Relaxed structures from a DFT study of CH3CH2CH adsorbed on Mo(110)

They can include metastable forms and reference structures, such as a clean host or a free molecule. Learned potentials proposed many of the starting structures, and made any amorphous part.

A slab (C3H6Mo64), relaxed in rev-vdW-DF2 with the first 32 atoms held:
73
Lattice="10.9074 0 0 -3.6358 10.2836 0 0 0 25" pbc="T T F"
Mo 0 0 6
Mo 2.727 0 6
Mo 5.454 0 6
Mo 8.181 0 6
Mo -0.909 2.571 6
Mo 1.818 2.571 6
Mo 4.545 2.571 6
Mo 7.272 2.571 6
Mo -1.818 5.142 6
Mo 0.909 5.142 6
Mo 3.636 5.142 6
Mo 6.363 5.142 6
Mo -2.727 7.713 6
Mo 0 7.713 6
Mo 2.727 7.713 6
Mo 5.454 7.713 6
Mo 0.909 1.285 8.226
Mo 3.636 1.285 8.226
Mo 6.363 1.285 8.226
Mo 9.089 1.285 8.226
Mo 0 3.856 8.226
Mo 2.727 3.856 8.226
Mo 5.454 3.856 8.226
Mo 8.181 3.856 8.226
Mo -0.909 6.427 8.226
Mo 1.818 6.427 8.226
Mo 4.545 6.427 8.226
Mo 7.272 6.427 8.226
Mo -1.818 8.998 8.226
Mo 0.909 8.998 8.226
Mo 3.636 8.998 8.226
Mo 6.363 8.998 8.226
Mo -0.913 10.267 10.441
Mo -0.001 0.002 10.467
Mo 8.179 0.004 10.456
Mo -0.908 2.574 10.457
Mo 1.822 2.565 10.469
Mo 4.541 2.575 10.465
Mo 7.268 2.579 10.476
Mo -1.812 5.144 10.459
Mo 0.912 5.143 10.457
Mo 3.649 5.136 10.477
Mo 6.375 5.149 10.455
Mo 0.003 7.712 10.46
Mo 2.727 7.713 10.458
Mo 5.453 7.716 10.466
Mo 8.179 7.711 10.471
Mo 1.813 10.281 10.47
Mo 6.449 1.233 12.6
Mo 0.901 1.275 12.576
Mo 3.665 1.294 12.643
Mo 9.087 1.297 12.619
Mo 0.003 3.856 12.607
Mo 2.676 3.894 12.648
Mo 8.193 3.854 12.6
Mo -0.899 6.425 12.599
Mo 1.821 6.428 12.607
Mo 7.282 6.425 12.598
Mo 4.541 6.457 12.578
Mo -1.805 9 12.6
Mo 0.911 9.02 12.601
Mo 3.63 9.001 12.618
Mo 6.364 8.999 12.592
Mo 5.491 3.86 12.698
C 4.07 2.886 14.074
H 3.79 1.862 14.544
H 5.588 4.374 14.691
C 4.834 3.619 15.155
H 6.289 2.06 15.583
H 4.171 4.326 15.685
C 5.61 2.736 16.128
H 4.916 2.122 16.721
H 6.214 3.342 16.819

A slab (C3H6Mo64), relaxed in rev-vdW-DF2 with the first 32 atoms held:
73
Lattice="10.9074 0 0 -3.6358 10.2836 0 0 0 25" pbc="T T F"
Mo 0 0 6
Mo 2.727 0 6
Mo 5.454 0 6
Mo 8.181 0 6
Mo -0.909 2.571 6
Mo 1.818 2.571 6
Mo 4.545 2.571 6
Mo 7.272 2.571 6
Mo -1.818 5.142 6
Mo 0.909 5.142 6
Mo 3.636 5.142 6
Mo 6.363 5.142 6
Mo -2.727 7.713 6
Mo 0 7.713 6
Mo 2.727 7.713 6
Mo 5.454 7.713 6
Mo 0.909 1.285 8.226
Mo 3.636 1.285 8.226
Mo 6.363 1.285 8.226
Mo 9.089 1.285 8.226
Mo 0 3.856 8.226
Mo 2.727 3.856 8.226
Mo 5.454 3.856 8.226
Mo 8.181 3.856 8.226
Mo -0.909 6.427 8.226
Mo 1.818 6.427 8.226
Mo 4.545 6.427 8.226
Mo 7.272 6.427 8.226
Mo -1.818 8.998 8.226
Mo 0.909 8.998 8.226
Mo 3.636 8.998 8.226
Mo 6.363 8.998 8.226
Mo 6.377 5.151 10.441
Mo 5.445 0.001 10.475
Mo 8.176 0.001 10.456
Mo 10.904 0 10.466
Mo -0.909 2.571 10.458
Mo 1.828 2.56 10.477
Mo 4.54 2.574 10.466
Mo 7.273 2.576 10.47
Mo -1.816 5.14 10.46
Mo 0.909 5.138 10.457
Mo 3.643 5.14 10.47
Mo -2.726 7.714 10.472
Mo 0 7.706 10.459
Mo 2.725 7.711 10.457
Mo 5.451 7.713 10.467
Mo -0.911 10.27 10.455
Mo 6.442 1.221 12.6
Mo 0.879 1.279 12.578
Mo 9.085 1.29 12.618
Mo 5.454 3.824 12.644
Mo 8.16 3.847 12.601
Mo 0 3.854 12.607
Mo 2.674 3.894 12.648
Mo -0.904 6.418 12.599
Mo 1.819 6.425 12.607
Mo 4.551 6.439 12.576
Mo 7.274 6.414 12.6
Mo -1.813 8.989 12.598
Mo 0.915 8.987 12.601
Mo 3.625 8.997 12.619
Mo 6.362 8.996 12.592
Mo 3.646 1.248 12.698
C 4.083 2.914 14.073
H 4.964 3.505 14.543
H 3.187 0.983 14.684
C 3.64 1.949 15.152
H 5.596 1.107 15.598
H 2.747 2.337 15.673
C 4.725 1.516 16.135
H 5.061 2.378 16.731
H 4.352 0.743 16.822

A slab (C3H6Mo64), relaxed in rev-vdW-DF2 with the first 32 atoms held:
73
Lattice="10.9074 0 0 -3.6358 10.2836 0 0 0 25" pbc="T T F"
Mo 0 0 6
Mo 2.727 0 6
Mo 5.454 0 6
Mo 8.181 0 6
Mo -0.909 2.571 6
Mo 1.818 2.571 6
Mo 4.545 2.571 6
Mo 7.272 2.571 6
Mo -1.818 5.142 6
Mo 0.909 5.142 6
Mo 3.636 5.142 6
Mo 6.363 5.142 6
Mo -2.727 7.713 6
Mo 0 7.713 6
Mo 2.727 7.713 6
Mo 5.454 7.713 6
Mo 0.909 1.285 8.226
Mo 3.636 1.285 8.226
Mo 6.363 1.285 8.226
Mo 9.089 1.285 8.226
Mo 0 3.856 8.226
Mo 2.727 3.856 8.226
Mo 5.454 3.856 8.226
Mo 8.181 3.856 8.226
Mo -0.909 6.427 8.226
Mo 1.818 6.427 8.226
Mo 4.545 6.427 8.226
Mo 7.272 6.427 8.226
Mo -1.818 8.998 8.226
Mo 0.909 8.998 8.226
Mo 3.636 8.998 8.226
Mo 6.363 8.998 8.226
Mo 9.984 2.562 10.441
Mo 0.002 0 10.467
Mo 2.729 0.002 10.457
Mo 5.454 0.006 10.459
Mo 1.811 2.573 10.47
Mo 4.545 2.574 10.457
Mo 7.27 2.573 10.46
Mo 0.914 5.139 10.465
Mo 6.363 5.142 10.458
Mo 9.088 5.137 10.47
Mo 3.626 5.153 10.477
Mo -2.722 7.712 10.456
Mo 0.009 7.712 10.475
Mo 2.729 7.727 10.455
Mo 5.457 7.713 10.466
Mo 4.543 10.282 10.471
Mo 0.902 1.274 12.576
Mo 3.634 1.288 12.607
Mo 6.358 1.294 12.599
Mo 9.087 1.299 12.6
Mo 2.78 3.82 12.648
Mo -0.001 3.888 12.643
Mo 5.454 3.859 12.607
Mo 8.201 3.866 12.601
Mo 4.574 6.434 12.578
Mo 7.276 6.423 12.618
Mo -0.987 6.491 12.599
Mo -1.807 9 12.618
Mo 0.902 9.01 12.6
Mo 3.63 9.007 12.598
Mo 6.363 9 12.592
Mo 1.809 6.465 12.698
C 1.368 4.798 14.074
H 0.49 4.202 14.542
H 2.263 6.727 14.688
C 1.806 5.763 15.153
H -0.151 6.609 15.586
H 2.696 5.376 15.68
C 0.716 6.199 16.129
H 0.374 5.338 16.724
H 1.086 6.972 16.818

A slab (C3H6Mo64), relaxed in rev-vdW-DF2 with the first 32 atoms held:
73
Lattice="10.9074 0 0 -3.6358 10.2836 0 0 0 25" pbc="T T F"
Mo 0 0 6
Mo 2.727 0 6
Mo 5.454 0 6
Mo 8.181 0 6
Mo -0.909 2.571 6
Mo 1.818 2.571 6
Mo 4.545 2.571 6
Mo 7.272 2.571 6
Mo -1.818 5.142 6
Mo 0.909 5.142 6
Mo 3.636 5.142 6
Mo 6.363 5.142 6
Mo -2.727 7.713 6
Mo 0 7.713 6
Mo 2.727 7.713 6
Mo 5.454 7.713 6
Mo 0.909 1.285 8.226
Mo 3.636 1.285 8.226
Mo 6.363 1.285 8.226
Mo 9.089 1.285 8.226
Mo 0 3.856 8.226
Mo 2.727 3.856 8.226
Mo 5.454 3.856 8.226
Mo 8.181 3.856 8.226
Mo -0.909 6.427 8.226
Mo 1.818 6.427 8.226
Mo 4.545 6.427 8.226
Mo 7.272 6.427 8.226
Mo -1.818 8.998 8.226
Mo 0.909 8.998 8.226
Mo 3.636 8.998 8.226
Mo 6.363 8.998 8.226
Mo 7.268 2.554 10.441
Mo 0 0 10.458
Mo 2.726 0.003 10.466
Mo 8.183 -0.001 10.46
Mo 1.816 2.575 10.456
Mo 4.544 2.573 10.467
Mo 9.994 2.568 10.469
Mo 3.637 5.145 10.457
Mo 6.367 5.136 10.47
Mo 9.085 5.146 10.465
Mo 0.905 5.15 10.475
Mo -2.713 7.707 10.477
Mo 0.013 7.719 10.455
Mo 2.732 7.715 10.459
Mo 5.457 7.714 10.457
Mo 1.817 10.282 10.471
Mo 0.904 1.288 12.618
Mo 3.637 1.286 12.592
Mo 6.376 1.287 12.6
Mo 9.092 1.309 12.601
Mo 0.087 3.803 12.599
Mo 5.445 3.846 12.576
Mo 2.725 3.867 12.619
Mo 8.213 3.866 12.644
Mo 1.83 6.425 12.6
Mo 4.547 6.427 12.607
Mo 7.218 6.466 12.649
Mo -1.822 9.028 12.578
Mo 0.919 8.996 12.598
Mo 3.646 8.997 12.599
Mo 6.365 8.999 12.607
Mo -0.872 6.429 12.698
C 8.605 5.465 14.074
H 8.33 4.439 14.542
H -0.77 6.941 14.685
C -1.531 6.194 15.152
H -0.092 4.62 15.58
H -2.187 6.908 15.681
C -0.759 5.307 16.126
H -1.459 4.705 16.725
H -0.144 5.909 16.81

A slab (C3H6Mo64), relaxed in rev-vdW-DF2 with the first 32 atoms held:
73
Lattice="10.9074 0 0 -3.6358 10.2836 0 0 0 25" pbc="T T F"
Mo 0 0 6
Mo 2.727 0 6
Mo 5.454 0 6
Mo 8.181 0 6
Mo -0.909 2.571 6
Mo 1.818 2.571 6
Mo 4.545 2.571 6
Mo 7.272 2.571 6
Mo -1.818 5.142 6
Mo 0.909 5.142 6
Mo 3.636 5.142 6
Mo 6.363 5.142 6
Mo -2.727 7.713 6
Mo 0 7.713 6
Mo 2.727 7.713 6
Mo 5.454 7.713 6
Mo 0.909 1.285 8.226
Mo 3.636 1.285 8.226
Mo 6.363 1.285 8.226
Mo 9.089 1.285 8.226
Mo 0 3.856 8.226
Mo 2.727 3.856 8.226
Mo 5.454 3.856 8.226
Mo 8.181 3.856 8.226
Mo -0.909 6.427 8.226
Mo 1.818 6.427 8.226
Mo 4.545 6.427 8.226
Mo 7.272 6.427 8.226
Mo -1.818 8.998 8.226
Mo 0.909 8.998 8.226
Mo 3.636 8.998 8.226
Mo 6.363 8.998 8.226
Mo 1.839 2.597 10.423
Mo 5.433 7.678 10.419
Mo 2.723 0.007 10.478
Mo -0.904 2.565 10.47
Mo 4.553 2.568 10.464
Mo 7.282 2.558 10.473
Mo 0.904 5.15 10.463
Mo 3.634 5.136 10.461
Mo 6.365 5.132 10.464
Mo 9.089 5.139 10.461
Mo -0.015 7.723 10.472
Mo 2.719 7.713 10.464
Mo 8.169 7.716 10.479
Mo 1.819 10.282 10.463
Mo 4.55 10.272 10.474
Mo 7.268 10.282 10.455
Mo 0.903 1.341 12.613
Mo 3.641 1.281 12.596
Mo 6.383 1.273 12.602
Mo 8.201 3.838 12.601
Mo -0.002 3.86 12.598
Mo 2.729 3.853 12.59
Mo 5.453 3.853 12.6
Mo -0.932 6.447 12.608
Mo 1.824 6.427 12.596
Mo 4.553 6.439 12.59
Mo 7.276 6.414 12.606
Mo 0.891 9.006 12.608
Mo 3.635 9.003 12.602
Mo 6.338 8.954 12.623
Mo 9.129 1.266 12.668
Mo -1.814 8.968 12.665
C 10.711 0.084 14.068
H 1.003 0.224 14.202
C 10.265 0.057 15.533
H 9.162 0.097 15.565
H 6.705 8.185 15.85
H -0.279 0.972 16.035
H -2.689 9.03 16.248
C 7.119 9.104 16.293
H 6.821 9.15 17.35
